Relaxed structures from a DFT study of SiO2 (P3221)

They can include metastable forms and reference structures, such as a clean host or a free molecule. Learned potentials proposed many of the starting structures, and made any amorphous part.

A crystal (SiO2), relaxed in rev-vdW-DF2:
{"group": "P3_121", "cell": {"a": 4.919, "c": 5.427}, "sites": [["O", "6c", 0.137, 0.7262, 0.4469], ["Si", "3a", 0, 0.4662, "2/3"]]}

A crystal (SiO2), relaxed in rev-vdW-DF2:
{"group": "P3_221", "cell": {"a": 4.919, "c": 5.426}, "sites": [["O", "6c", 0.137, 0.7262, 0.5531], ["Si", "3a", 0, 0.4662, "1/3"]]}

A crystal (SiO2), relaxed in rev-vdW-DF2:
{"group": "C2/c", "cell": {"a": 13.792, "b": 4.855, "c": 8.672, "beta": 128.73}, "sites": [["O", "8f", 0.0608, 0.2335, 0.6791], ["O", "8f", 0.1086, 0.1576, 0.43], ["O", "8f", 0.2113, 0.4252, 0.1814], ["Si", "4e", 0, 0.0374, 0.75], ["Si", "8f", 0.1665, 0.2567, 0.6514]]}
